Relaxed structures from a DFT study of Nb in place of Zr at the 180° domain wall on (010) in polar orthorhombic (Pca21) ZrO2

They can include metastable forms and reference structures, such as a clean host or a free molecule. Learned potentials proposed many of the starting structures, and made any amorphous part.

The defect with the wall at one place (NbO112Zr55, charge +1), relaxed in r2SCAN+rVV10:
168
Lattice="5.0826 5.2714 0 -5.0826 5.2714 0 0.0007 0.0002 35.3542" pbc="T T T"
O -1.262 1.379 0.214
O -3.803 6.54 0.214
O 1.28 6.539 0.214
O -1.262 6.65 0.214
Zr 0.034 2.817 1.172
Zr -2.507 5.1 1.172
Zr 2.576 5.1 1.172
Zr 0.035 8.088 1.172
O -3.154 3.311 2.128
O 1.928 3.311 2.128
O -0.613 4.605 2.128
O -0.613 9.877 2.128
O -0.609 1.965 2.903
O -3.151 5.95 2.903
O 1.932 5.95 2.903
O -0.609 7.236 2.903
Zr 0.049 0.173 3.876
Zr 0.05 5.445 3.876
Zr -2.492 7.741 3.876
Zr 2.591 7.741 3.876
O -1.219 3.879 4.838
O -3.76 4.034 4.838
O 1.322 4.034 4.838
O -1.219 9.15 4.838
O 1.321 1.398 5.252
O -1.22 6.515 5.252
O 3.863 6.515 5.252
O 1.321 6.67 5.252
Zr 0.048 2.808 6.219
Zr -2.493 5.104 6.219
Zr 2.59 5.104 6.219
Zr 0.048 8.079 6.219
O -3.153 3.312 7.187
O 1.93 3.312 7.187
O -0.612 4.599 7.187
O -0.612 9.87 7.187
O -0.619 1.966 7.962
O -3.161 5.944 7.962
O 1.922 5.944 7.962
O -0.619 7.238 7.962
Zr 0.027 0.177 8.923
Zr 0.028 5.449 8.923
Zr -2.514 7.732 8.922
Zr 2.569 7.732 8.923
O 1.271 3.898 9.875
O -1.271 4.01 9.876
O 3.812 4.01 9.876
O 1.271 9.169 9.875
O 1.297 1.377 10.317
O -1.244 6.531 10.317
O 3.838 6.53 10.317
O 1.297 6.649 10.317
Zr -0.004 2.811 11.248
Zr -2.546 5.096 11.247
Zr 2.537 5.096 11.248
Zr -0.004 8.082 11.248
O -1.894 3.311 12.234
O 3.189 3.312 12.235
O 0.647 4.595 12.233
O 0.648 9.865 12.235
O 0.626 1.961 13.003
O -1.916 5.943 13.003
O 3.167 5.944 13.002
O 0.625 7.233 13.003
Zr -0.04 0.168 13.95
Zr -0.041 5.438 13.951
Zr -2.582 7.736 13.951
Zr 2.5 7.738 13.95
O 1.234 3.867 14.947
O -1.308 4.034 14.951
O 3.776 4.036 14.951
O 1.232 9.14 14.954
O -1.322 1.406 15.348
O -3.864 6.496 15.353
O 1.22 6.499 15.35
O -1.321 6.677 15.351
Zr -0.039 2.795 16.301
Zr -2.579 5.104 16.303
Zr 2.505 5.108 16.297
Zr -0.038 8.068 16.3
O -1.877 3.334 17.329
O 3.203 3.337 17.324
O 0.666 4.566 17.316
O 0.67 9.831 17.343
O 0.638 1.94 18.045
O -1.904 5.962 18.039
O 3.181 5.967 18.037
O 0.636 7.215 18.041
Zr -0.067 0.161 19.009
Zr -0.055 5.423 18.991
Zr -2.606 7.745 18.995
Zr 2.47 7.742 19.005
O 1.208 3.848 20.021
O -1.329 4.049 20.018
O 3.748 4.051 20.023
O 1.202 9.119 20.085
O -1.355 1.419 20.402
O -3.895 6.478 20.426
O 1.19 6.466 20.392
O -1.345 6.681 20.393
Zr -0.068 2.792 21.362
Zr -2.579 5.117 21.356
Zr 2.481 5.106 21.368
Zr -0.079 8.029 21.367
O -1.911 3.338 22.376
O 3.168 3.311 22.361
O 0.665 4.536 22.406
O 0.592 9.875 22.498
O 0.693 7.188 23.049
O 0.586 1.891 23.115
O 3.28 5.937 23.097
O -1.879 5.976 23.059
Zr -2.617 7.745 24.049
Nb -0.051 0.16 24.078
Zr -0.06 5.436 24.078
Zr 2.497 7.751 24.076
O 3.789 4.127 25.005
O 1.185 9.146 25.017
O 1.224 3.83 25.075
O -1.337 4.068 25.058
O -1.306 1.415 25.417
O -3.913 6.412 25.365
O 1.213 6.498 25.432
O -1.355 6.728 25.423
Zr -0.06 2.811 26.45
Zr 2.491 5.126 26.447
Zr -0.047 8.077 26.445
Zr -2.592 5.113 26.451
O -1.891 3.335 27.405
O 3.201 3.348 27.389
O 0.653 4.585 27.417
O 0.664 9.844 27.413
O 0.702 1.923 28.09
O -1.856 5.985 28.114
O 3.224 5.989 28.117
O 0.677 7.212 28.118
Zr -0.023 0.169 29.146
Zr -0.024 5.442 29.15
Zr -2.561 7.753 29.138
Zr 2.512 7.752 29.153
O 1.231 3.866 30.092
O -1.312 4.051 30.093
O 3.772 4.051 30.09
O 1.229 9.142 30.098
O -1.293 1.409 30.492
O -3.835 6.514 30.484
O 1.248 6.513 30.495
O -1.296 6.683 30.493
Zr -0.029 2.812 31.497
Zr -2.572 5.111 31.497
Zr 2.513 5.107 31.497
Zr -0.031 8.083 31.499
O -1.906 3.317 32.441
O 3.177 3.316 32.441
O 0.636 4.606 32.44
O 0.635 9.879 32.441
O 0.661 1.964 33.207
O -1.882 5.956 33.209
O 3.2 5.956 33.208
O 0.658 7.237 33.21
Zr 0.005 0.181 34.201
Zr 0.006 5.452 34.2
Zr -2.536 7.738 34.201
Zr 2.547 7.739 34.2
O -1.234 3.9 35.127
O -3.776 4.019 35.127
O 1.307 4.019 35.127
O -1.234 9.171 35.127

The defect with the wall at one place (NbO112Zr55, charge +1), relaxed in r2SCAN+rVV10:
168
Lattice="5.0826 5.2714 0 -5.0826 5.2714 0 0.0007 0.0002 35.3542" pbc="T T T"
O -1.235 1.376 0.226
O -3.776 6.529 0.226
O 1.307 6.529 0.226
O -1.235 6.647 0.226
Zr 0.066 2.81 1.157
Zr -2.474 5.095 1.157
Zr 2.608 5.094 1.156
Zr 0.067 8.081 1.157
O -3.126 3.31 2.144
O 1.956 3.31 2.143
O -0.584 4.593 2.142
O -0.586 9.864 2.143
O -0.564 1.96 2.912
O -3.104 5.942 2.912
O 1.979 5.941 2.912
O -0.562 7.232 2.912
Zr 0.102 0.167 3.859
Zr 0.103 5.437 3.861
Zr -2.438 7.736 3.859
Zr 2.643 7.734 3.86
O -1.172 3.866 4.856
O -3.714 4.034 4.859
O 1.37 4.032 4.86
O -1.171 9.139 4.862
O -1.157 1.224 5.262
O -1.158 6.497 5.259
O -3.699 6.676 5.257
O 1.383 6.675 5.259
Zr 0.1 2.793 6.209
Zr -2.443 5.106 6.206
Zr 2.641 5.102 6.212
Zr 0.1 8.067 6.209
O -3.141 3.336 7.232
O 1.939 3.333 7.238
O -0.604 4.564 7.225
O -0.608 9.83 7.251
O -3.119 5.965 7.947
O 1.966 5.961 7.948
O -0.576 1.938 7.954
O -0.574 7.213 7.951
Zr 0.129 0.16 8.917
Zr 0.117 5.421 8.899
Zr -2.409 7.741 8.914
Zr 2.667 7.744 8.904
O -1.147 3.846 9.929
O -3.687 4.05 9.931
O 1.391 4.047 9.926
O -1.141 9.118 9.993
O -1.126 1.205 10.335
O -1.128 6.465 10.302
O -3.666 6.689 10.311
O 1.407 6.679 10.302
Zr 0.13 2.791 11.27
Zr -2.42 5.104 11.277
Zr 2.641 5.117 11.265
Zr 0.14 8.027 11.276
O -3.106 3.31 12.27
O 1.973 3.337 12.285
O -0.602 4.535 12.315
O -0.529 9.874 12.406
O -0.523 1.89 13.025
O -3.218 5.936 13.007
O 1.942 5.975 12.967
O -0.631 7.188 12.958
Nb 0.113 0.16 13.987
Zr 0.121 5.435 13.986
Zr -2.436 7.749 13.984
Zr 2.678 7.744 13.959
O -3.727 4.126 14.913
O -1.123 9.147 14.925
O -1.161 3.83 14.983
O 1.399 4.067 14.967
O 3.974 6.412 15.275
O -1.152 6.498 15.341
O -3.715 6.685 15.326
O 1.417 6.726 15.332
Zr 0.122 2.81 16.358
Zr -2.429 5.125 16.356
Zr 2.654 5.113 16.359
Zr 0.109 8.077 16.353
O -3.138 3.347 17.297
O 1.953 3.334 17.314
O -0.59 4.584 17.325
O -0.602 9.843 17.322
O -0.639 1.923 18
O -3.162 5.988 18.026
O 1.92 5.984 18.024
O -0.614 7.212 18.028
Zr 2.624 7.752 19.047
Zr 0.086 0.168 19.054
Zr 0.087 5.442 19.058
Zr -2.449 7.751 19.061
O -1.169 3.866 20.001
O -3.709 4.05 19.998
O 1.375 4.051 20.002
O -1.167 9.141 20.007
O -1.185 1.242 20.393
O 1.356 1.408 20.401
O -1.185 6.513 20.404
O 1.359 6.682 20.402
Zr 0.091 2.812 21.405
Zr -2.45 5.106 21.405
Zr 2.634 5.11 21.405
Zr 0.094 8.083 21.408
O -3.114 3.315 22.35
O 1.969 3.315 22.349
O -0.573 4.606 22.348
O -0.571 9.879 22.349
O -0.597 1.963 23.116
O -3.137 5.955 23.117
O 1.945 5.955 23.117
O -0.595 7.236 23.119
Zr 0.058 0.18 24.109
Zr 0.058 5.451 24.109
Zr -2.484 7.738 24.108
Zr 2.599 7.737 24.109
O 1.297 3.899 25.035
O -1.244 4.018 25.035
O 3.839 4.018 25.035
O 1.298 9.17 25.035
O -1.217 1.268 25.476
O 1.324 1.378 25.476
O -1.217 6.538 25.476
O 1.324 6.649 25.477
Zr 0.028 2.816 26.435
Zr -2.513 5.099 26.434
Zr 2.569 5.099 26.434
Zr 0.028 8.088 26.435
O -1.866 3.31 27.39
O -4.407 4.605 27.39
O 0.676 4.604 27.391
O -1.866 8.581 27.39
O 0.672 1.964 28.165
O -1.869 5.949 28.165
O 3.213 5.949 28.165
O 0.672 7.236 28.165
Zr 0.013 0.173 29.139
Zr 0.013 5.444 29.139
Zr -2.528 7.74 29.138
Zr 2.555 7.74 29.139
O 1.281 3.878 30.101
O -1.26 4.033 30.101
O 3.823 4.033 30.101
O 1.281 9.149 30.101
O -1.259 1.397 30.515
O -3.8 6.514 30.515
O 1.283 6.514 30.515
O -1.259 6.669 30.515
Zr 0.014 2.807 31.482
Zr -2.527 5.103 31.481
Zr 2.556 5.103 31.481
Zr 0.014 8.079 31.482
O -1.867 3.311 32.45
O -4.408 4.598 32.45
O 0.675 4.598 32.45
O -1.867 8.582 32.45
O 0.682 1.965 33.225
O -1.859 5.943 33.225
O 3.224 5.943 33.224
O 0.682 7.237 33.225
Zr 0.035 0.176 34.186
Zr 0.035 5.448 34.186
Zr -2.506 7.73 34.185
Zr 2.577 7.73 34.185
O -1.208 3.896 35.138
O -3.749 4.009 35.139
O 1.333 4.009 35.139
O -1.208 9.168 35.138

The defect with the wall at one place (NbO112Zr55, charge +1), relaxed in r2SCAN+rVV10:
168
Lattice="5.0826 5.2714 0 -5.0826 5.2714 0 0.0007 0.0002 35.3542" pbc="T T T"
O -1.272 1.377 0.221
O -3.813 6.534 0.221
O 1.269 6.534 0.221
O -1.272 6.648 0.221
Zr 0.025 2.813 1.166
Zr -2.516 5.097 1.166
Zr 2.567 5.097 1.165
Zr 0.025 8.084 1.166
O -3.164 3.308 2.135
O 1.919 3.309 2.135
O -0.623 4.6 2.135
O -0.623 9.871 2.135
O -0.613 1.963 2.91
O -3.155 5.944 2.91
O 1.928 5.944 2.91
O -0.613 7.234 2.91
Zr 0.045 0.17 3.87
Zr 0.045 5.441 3.87
Zr -2.497 7.736 3.869
Zr 2.586 7.736 3.87
O -1.228 3.876 4.846
O -3.769 4.029 4.845
O 1.313 4.029 4.845
O -1.228 9.147 4.845
O 1.32 1.395 5.26
O -1.222 6.509 5.26
O 3.861 6.509 5.26
O 1.32 6.667 5.26
Zr 0.043 2.803 6.213
Zr -2.499 5.1 6.213
Zr 2.584 5.1 6.213
Zr 0.042 8.074 6.214
O -3.162 3.311 7.197
O 1.923 3.31 7.195
O -0.62 4.591 7.197
O -0.62 9.863 7.195
O -0.622 1.963 7.969
O -3.163 5.938 7.97
O 1.92 5.938 7.97
O -0.621 7.234 7.97
Zr 0.025 0.173 8.917
Zr 0.025 5.443 8.918
Zr -2.517 7.726 8.918
Zr 2.566 7.728 8.917
O 1.269 3.893 9.881
O -1.272 4.002 9.886
O 3.812 4.004 9.885
O 1.268 9.167 9.888
O 1.296 1.372 10.328
O -1.245 6.523 10.325
O 3.838 6.524 10.322
O 1.296 6.646 10.325
Zr -0.009 2.802 11.244
Zr -2.549 5.09 11.246
Zr 2.534 5.093 11.241
Zr -0.008 8.077 11.243
O -1.893 3.31 12.25
O 3.188 3.313 12.245
O 0.65 4.585 12.237
O 0.654 9.849 12.262
O 0.616 1.955 13.013
O -1.927 5.94 13.008
O 3.158 5.946 13.006
O 0.613 7.23 13.011
Zr -0.049 5.426 13.937
Zr -2.599 7.737 13.942
Zr -0.061 0.163 13.955
Zr 2.477 7.734 13.952
O 1.216 3.853 14.957
O -1.321 4.037 14.954
O 3.756 4.04 14.959
O 1.21 9.126 15.021
O 1.2 6.47 15.343
O -1.334 6.672 15.343
O -1.345 1.409 15.351
O -3.885 6.482 15.376
Zr -0.06 2.792 16.3
Zr -2.571 5.113 16.297
Zr 2.49 5.1 16.309
Zr -0.07 8.029 16.308
O -1.912 3.333 17.314
O 3.169 3.305 17.3
O 0.665 4.536 17.344
O 0.59 9.875 17.436
O 3.275 5.932 18.042
O -1.884 5.971 18.004
O 0.688 7.189 17.995
O 0.581 1.891 18.058
Nb -0.051 0.159 19.018
Zr -0.059 5.435 19.018
Zr -2.616 7.743 18.99
Zr 2.498 7.748 19.017
O 3.789 4.124 19.944
O 1.224 3.83 20.014
O -1.338 4.064 19.997
O 1.184 9.146 19.956
O -3.913 6.411 20.305
O -1.306 1.411 20.357
O 1.213 6.497 20.373
O -1.355 6.725 20.364
Zr -0.059 2.809 21.39
Zr -2.592 5.111 21.391
Zr 2.491 5.125 21.386
Zr -0.048 8.076 21.383
O -1.89 3.335 22.347
O 3.202 3.348 22.331
O 0.653 4.582 22.358
O 0.665 9.841 22.355
O 0.7 1.921 23.028
O -1.859 5.986 23.052
O 3.223 5.99 23.055
O 0.675 7.21 23.057
Zr -0.03 0.166 24.085
Zr -0.031 5.44 24.089
Zr -2.568 7.754 24.077
Zr 2.504 7.753 24.092
O 1.222 3.86 25.038
O -1.321 4.057 25.04
O 3.763 4.056 25.037
O 1.22 9.136 25.045
O -1.3 1.416 25.428
O -3.842 6.506 25.419
O 1.241 6.505 25.431
O -1.303 6.69 25.428
Zr -0.033 2.807 26.441
Zr -2.576 5.115 26.441
Zr 2.508 5.112 26.442
Zr -0.035 8.078 26.444
O -1.881 3.335 27.407
O 3.202 3.334 27.408
O -4.424 4.588 27.407
O 0.661 4.587 27.406
O 0.678 1.941 28.126
O -1.864 5.978 28.128
O 3.217 5.978 28.127
O 0.675 7.214 28.129
Zr -0.023 0.17 29.143
Zr -0.022 5.441 29.142
Zr -2.563 7.748 29.143
Zr 2.519 7.749 29.142
O 1.237 3.871 30.099
O -1.304 4.047 30.1
O 3.778 4.046 30.1
O 1.237 9.143 30.1
O -1.296 1.406 30.501
O -3.837 6.512 30.501
O 1.246 6.511 30.501
O -1.296 6.677 30.502
Zr -0.028 2.81 31.491
Zr -2.569 5.107 31.491
Zr 2.513 5.107 31.491
Zr -0.028 8.081 31.491
O -1.906 3.313 32.447
O 3.176 3.313 32.447
O 0.635 4.602 32.447
O 0.635 9.873 32.447
O 0.65 1.964 33.217
O -1.891 5.95 33.217
O 3.192 5.95 33.217
O 0.65 7.235 33.217
Zr -0.002 0.178 34.194
Zr -0.002 5.449 34.195
Zr -2.544 7.735 34.194
Zr 2.539 7.735 34.194
O -1.245 3.898 35.134
O -3.787 4.013 35.134
O 1.296 4.013 35.134
O -1.245 9.17 35.133

The defect with the wall at one place (NbO112Zr55, charge +1), relaxed in r2SCAN+rVV10:
168
Lattice="5.0826 5.2714 0 -5.0826 5.2714 0 0.0007 0.0002 35.3542" pbc="T T T"
O -1.276 1.376 0.222
O -3.817 6.534 0.222
O 1.265 6.534 0.222
O -1.276 6.648 0.222
Zr 0.02 2.812 1.167
Zr -2.521 5.097 1.167
Zr 2.562 5.097 1.167
Zr 0.02 8.084 1.167
O -3.174 3.311 2.138
O 1.909 3.311 2.138
O -0.633 4.597 2.139
O -0.633 9.869 2.138
O -0.622 1.962 2.909
O -3.163 5.945 2.909
O 1.919 5.945 2.909
O -0.622 7.233 2.909
Zr 0.039 0.169 3.871
Zr 0.039 5.441 3.87
Zr -2.503 7.737 3.87
Zr 2.58 7.737 3.87
O -1.234 3.871 4.853
O -3.775 4.034 4.852
O 1.307 4.034 4.853
O -1.234 9.142 4.852
O 1.313 1.402 5.256
O -1.229 6.502 5.256
O 3.854 6.502 5.256
O 1.313 6.674 5.256
Zr 0.031 2.799 6.218
Zr -2.51 5.105 6.217
Zr 2.572 5.105 6.218
Zr 0.031 8.07 6.218
O -3.204 3.33 7.222
O 1.881 3.328 7.221
O -0.662 4.573 7.223
O -0.661 9.845 7.221
O 1.887 5.957 7.95
O -0.654 7.215 7.949
O -0.653 1.943 7.95
O -3.195 5.957 7.951
Zr 0.034 0.163 8.919
Zr 0.032 5.435 8.92
Zr -2.509 7.737 8.919
Zr 2.574 7.738 8.918
O -1.243 3.865 9.917
O -3.781 4.035 9.921
O 1.299 4.033 9.915
O -1.24 9.137 9.915
O 1.316 1.398 10.321
O -1.228 6.5 10.319
O 3.857 6.5 10.317
O 1.315 6.674 10.319
Zr 0.031 2.796 11.268
Zr -2.509 5.102 11.271
Zr 2.575 5.101 11.264
Zr 0.032 8.071 11.269
O -3.187 3.322 12.284
O 1.905 3.312 12.264
O -0.634 4.586 12.257
O -0.637 9.859 12.266
O -0.636 1.962 13.035
O -3.176 5.935 13.044
O 1.91 5.941 13.024
O -0.635 7.233 13.031
Zr 0.012 0.171 13.976
Zr 0.027 5.439 13.96
Zr -2.529 7.729 13.972
Zr 2.554 7.727 13.983
O 1.259 3.891 14.947
O -1.279 4.006 14.944
O 3.8 4.006 14.95
O 1.248 9.169 15.012
O 1.29 1.37 15.408
O -1.243 6.519 15.379
O 3.829 6.521 15.386
O 1.289 6.633 15.377
Zr -0.024 2.807 16.301
Zr -2.539 5.106 16.298
Zr 2.53 5.087 16.307
Zr -0.03 8.042 16.308
O -1.921 3.309 17.29
O 3.16 3.281 17.278
O 0.657 4.556 17.324
O 0.579 9.891 17.418
O -1.908 5.949 18.036
O 0.662 7.206 18.025
O 0.561 1.903 18.082
O 3.256 5.915 18.069
Nb -0.044 0.165 19.024
Zr -0.051 5.438 19.023
Zr -2.604 7.737 18.995
Zr 2.505 7.744 19.018
O 3.801 4.113 19.942
O 1.195 9.157 19.949
O 1.234 3.836 20.008
O -1.327 4.054 19.993
O -3.902 6.418 20.315
O -1.295 1.404 20.364
O 1.226 6.502 20.381
O -1.343 6.718 20.373
Zr -0.049 2.809 21.39
Zr -2.582 5.109 21.39
Zr 2.501 5.121 21.386
Zr -0.036 8.077 21.384
O -1.884 3.332 22.345
O 3.209 3.345 22.331
O 0.66 4.582 22.357
O 0.673 9.841 22.354
O 0.703 1.921 23.032
O -1.856 5.982 23.056
O 3.225 5.987 23.058
O 0.677 7.21 23.061
Zr -0.024 0.165 24.086
Zr -0.025 5.439 24.09
Zr -2.562 7.752 24.079
Zr 2.51 7.751 24.093
O 1.228 3.859 25.04
O -1.316 4.055 25.041
O 3.769 4.054 25.038
O 1.226 9.135 25.047
O -1.294 1.414 25.43
O -3.837 6.506 25.422
O 1.246 6.504 25.433
O -1.298 6.688 25.431
Zr -0.028 2.806 26.442
Zr -2.572 5.114 26.443
Zr 2.513 5.111 26.443
Zr -0.031 8.077 26.445
O -1.878 3.333 27.409
O 3.205 3.333 27.41
O -4.421 4.588 27.409
O 0.664 4.587 27.408
O 0.679 1.941 28.129
O -1.863 5.976 28.131
O 3.219 5.976 28.13
O 0.677 7.214 28.132
Zr -0.02 0.17 29.144
Zr -0.02 5.44 29.144
Zr -2.561 7.747 29.144
Zr 2.521 7.748 29.143
O 1.238 3.87 30.101
O -1.303 4.046 30.102
O 3.78 4.046 30.102
O 1.238 9.142 30.101
O -1.295 1.405 30.503
O -3.836 6.512 30.503
O 1.247 6.511 30.503
O -1.295 6.676 30.504
Zr -0.028 2.809 31.493
Zr -2.569 5.106 31.492
Zr 2.513 5.106 31.492
Zr -0.027 8.081 31.492
O -1.907 3.313 32.449
O 3.175 3.312 32.449
O 0.634 4.602 32.449
O 0.634 9.873 32.449
O 0.647 1.964 33.219
O -1.893 5.95 33.219
O 3.189 5.95 33.218
O 0.648 7.235 33.219
Zr -0.006 0.177 34.195
Zr -0.006 5.449 34.196
Zr -2.547 7.734 34.195
Zr 2.536 7.734 34.195
O -1.249 3.898 35.135
O -3.791 4.013 35.136
O 1.292 4.013 35.136
O -1.249 9.169 35.135

The defect with the wall at one place (NbO112Zr55, charge +1), relaxed in r2SCAN+rVV10:
168
Lattice="5.0826 5.2714 0 -5.0826 5.2714 0 0.0007 0.0002 35.3542" pbc="T T T"
O -1.224 1.375 0.216
O -3.765 6.533 0.216
O 1.317 6.533 0.216
O -1.224 6.647 0.216
Zr 0.074 2.812 1.162
Zr -2.467 5.097 1.162
Zr 2.615 5.096 1.162
Zr 0.074 8.083 1.162
O -3.12 3.31 2.134
O 1.963 3.311 2.134
O -0.579 4.597 2.134
O -0.579 9.869 2.134
O -0.566 1.961 2.904
O -3.108 5.946 2.904
O 1.975 5.946 2.904
O -0.566 7.233 2.904
Zr 0.096 0.169 3.866
Zr 0.096 5.44 3.866
Zr -2.445 7.738 3.865
Zr 2.638 7.737 3.865
O -1.176 3.87 4.85
O -3.717 4.036 4.851
O 1.365 4.036 4.85
O -1.176 9.142 4.85
O -1.17 1.23 5.252
O -1.17 6.501 5.252
O -3.711 6.676 5.252
O 1.371 6.676 5.252
Zr 0.09 2.799 6.215
Zr -2.451 5.106 6.215
Zr 2.631 5.106 6.215
Zr 0.09 8.07 6.215
O -3.148 3.332 7.224
O 1.935 3.332 7.223
O -0.606 4.572 7.223
O -0.608 9.842 7.223
O -0.596 1.942 7.945
O -3.136 5.961 7.945
O 1.947 5.96 7.946
O -0.594 7.214 7.946
Zr 0.097 0.163 8.915
Zr 0.098 5.433 8.917
Zr -2.443 7.741 8.916
Zr 2.639 7.74 8.917
O -1.175 3.86 9.921
O -3.718 4.042 9.924
O 1.366 4.04 9.924
O -1.174 9.133 9.927
O -1.159 1.22 10.316
O -1.16 6.494 10.313
O -3.701 6.681 10.311
O 1.381 6.681 10.314
Zr 0.096 2.793 11.272
Zr -2.447 5.109 11.269
Zr 2.637 5.105 11.274
Zr 0.096 8.067 11.27
O -3.146 3.336 12.293
O 1.934 3.333 12.297
O -0.608 4.567 12.284
O -0.613 9.832 12.31
O -0.591 1.94 13.016
O -3.131 5.966 13.009
O 1.953 5.961 13.01
O -0.586 7.216 13.014
Zr 0.11 0.163 13.98
Zr 0.099 5.426 13.963
Zr -2.427 7.741 13.978
Zr 2.648 7.742 13.968
O -1.164 3.855 14.978
O -3.706 4.044 14.984
O 1.372 4.041 14.981
O -1.159 9.13 15.046
O -1.147 1.217 15.404
O -1.148 6.479 15.37
O -3.687 6.681 15.376
O 1.386 6.67 15.371
Zr 0.113 2.8 16.323
Zr -2.435 5.1 16.333
Zr 2.624 5.114 16.329
Zr 0.124 8.039 16.333
O -3.075 3.284 17.293
O 1.993 3.314 17.313
O -0.572 4.562 17.336
O -0.501 9.894 17.431
O -0.618 7.214 18.049
O -0.524 1.904 18.113
O -3.207 5.912 18.09
O 1.955 5.953 18.066
Zr 0.074 5.448 19.048
Zr -2.491 7.717 19.036
Zr 2.613 7.752 19.034
Nb 0.042 0.185 19.051
O 3.869 4.064 19.941
O 1.262 9.226 19.91
O 1.315 3.887 19.984
O -1.243 4.012 19.978
O 1.297 1.349 20.389
O -1.213 6.544 20.412
O 3.905 6.491 20.37
O 1.352 6.685 20.415
Zr 0.035 2.821 21.384
Zr -2.508 5.105 21.378
Zr 2.57 5.099 21.38
Zr 0.036 8.097 21.377
O -1.87 3.297 22.303
O -4.393 4.598 22.321
O 0.678 4.606 22.32
O -1.865 8.577 22.297
O 0.69 1.957 23.082
O -1.862 5.952 23.087
O 3.232 5.959 23.076
O 0.676 7.232 23.086
Zr 0.022 0.171 24.086
Zr 0.017 5.444 24.088
Zr -2.52 7.744 24.082
Zr 2.556 7.745 24.084
O 1.278 3.871 25.029
O -1.265 4.041 25.027
O 3.819 4.042 25.024
O 1.278 9.143 25.032
O -1.247 1.405 25.429
O -3.786 6.511 25.431
O 1.296 6.509 25.431
O -1.247 6.677 25.433
Zr 0.021 2.805 26.433
Zr -2.52 5.108 26.435
Zr 2.563 5.108 26.434
Zr 0.021 8.077 26.436
O -1.833 3.328 27.399
O -4.375 4.587 27.399
O 0.708 4.586 27.398
O -1.833 8.6 27.398
O 0.72 1.943 28.127
O -1.821 5.971 28.127
O 3.261 5.971 28.126
O 0.72 7.214 28.127
Zr 0.027 0.168 29.138
Zr 0.028 5.439 29.137
Zr -2.514 7.745 29.137
Zr 2.569 7.745 29.137
O 1.287 3.869 30.094
O -1.254 4.043 30.094
O 3.828 4.043 30.094
O 1.287 9.141 30.094
O -1.246 1.403 30.497
O -3.787 6.51 30.497
O 1.296 6.51 30.496
O -1.246 6.674 30.497
Zr 0.022 2.808 31.486
Zr -2.519 5.104 31.485
Zr 2.563 5.104 31.485
Zr 0.022 8.079 31.486
O -1.857 3.311 32.442
O -4.398 4.6 32.442
O 0.685 4.6 32.442
O -1.857 8.583 32.442
O 0.699 1.962 33.212
O -1.842 5.948 33.212
O 3.241 5.948 33.212
O 0.699 7.234 33.212
Zr 0.046 0.176 34.19
Zr 0.046 5.448 34.19
Zr -2.495 7.733 34.189
Zr 2.588 7.733 34.189
O -1.196 3.897 35.13
O -3.738 4.012 35.13
O 1.345 4.012 35.13
O -1.196 9.169 35.13
